Relaxed crystal structures

K2MnCl6 (Fm-3m), relaxed in r2SCAN:
{"group": "Fm-3m", "cell": {"a": 9.697}, "sites": [["K", "8c", 0.25, 0.25, 0.25], ["Mn", "4a", 0, 0, 0], ["Cl", "24e", 0.2349, 0, 0]]}

Rb2HgMnCl6 (Fm-3m), relaxed in r2SCAN:
{"group": "Fm-3m", "cell": {"a": 10.314}, "sites": [["Rb", "8c", 0.25, 0.25, 0.25], ["Mn", "4a", 0, 0, 0], ["Hg", "4b", 0.5, 0.5, 0.5], ["Cl", "24e", 0.2418, 0, 0]]}

MnPtCl6 (Fm-3m), relaxed in r2SCAN:
{"group": "Fm-3m", "cell": {"a": 9.6}, "sites": [["Mn", "4a", 0, 0, 0], ["Pt", "4b", 0.5, 0.5, 0.5], ["Cl", "24e", 0.2559, 0, 0]]}

MnPtCl6 (R-3), relaxed in r2SCAN:
{"group": "R-3", "cell": {"a": 6.076, "c": 16.572}, "sites": [["Mn", "3a", 0, 0, 0], ["Pt", "3b", 0, 0, 0.5], ["Cl", "18f", 0.0163, 0.3508, 0.0855]]}

Cs2MnSnCl6 (Fm-3m), relaxed in r2SCAN:
{"group": "Fm-3m", "cell": {"a": 10.659}, "sites": [["Cs", "8c", 0.25, 0.25, 0.25], ["Mn", "4a", 0, 0, 0], ["Sn", "4b", 0.5, 0.5, 0.5], ["Cl", "24e", 0.237, 0, 0]]}

Cs2HgMnCl6 (P4/mmm), relaxed in r2SCAN:
{"group": "P4/mmm", "cell": {"a": 7.375, "c": 5.201}, "sites": [["Cs", "2e", 0, 0.5, 0.5], ["Mn", "1a", 0, 0, 0], ["Hg", "1c", 0.5, 0.5, 0], ["Cl", "1b", 0, 0, 0.5], ["Cl", "1d", 0.5, 0.5, 0.5], ["Cl", "4j", 0.24, 0.24, 0]]}

Cs2HgMnCl6 (R-3m), relaxed in r2SCAN:
{"group": "R-3m", "cell": {"a": 7.382, "c": 37.289}, "sites": [["Cs", "6c", 0, 0, 0.1244], ["Cs", "6c", 0, 0, 0.2921], ["Hg", "3a", 0, 0, 0], ["Hg", "3b", 0, 0, 0.5], ["Mn", "6c", 0, 0, 0.4126], ["Cl", "18h", 0.4935, 0.5065, 0.1206], ["Cl", "18h", 0.4955, 0.5045, 0.2915]]}

Cs2HgMnCl6 (P4/mbm), relaxed in r2SCAN:
{"group": "P4/mbm", "cell": {"a": 7.412, "c": 10.685}, "sites": [["Cs", "4e", 0, 0, 0.2654], ["Hg", "2d", 0, 0.5, 0], ["Mn", "2c", 0, 0.5, 0.5], ["Cl", "4g", 0.2267, 0.7267, 0], ["Cl", "4h", 0.2503, 0.7503, 0.5], ["Cl", "4f", 0, 0.5, 0.2688]]}
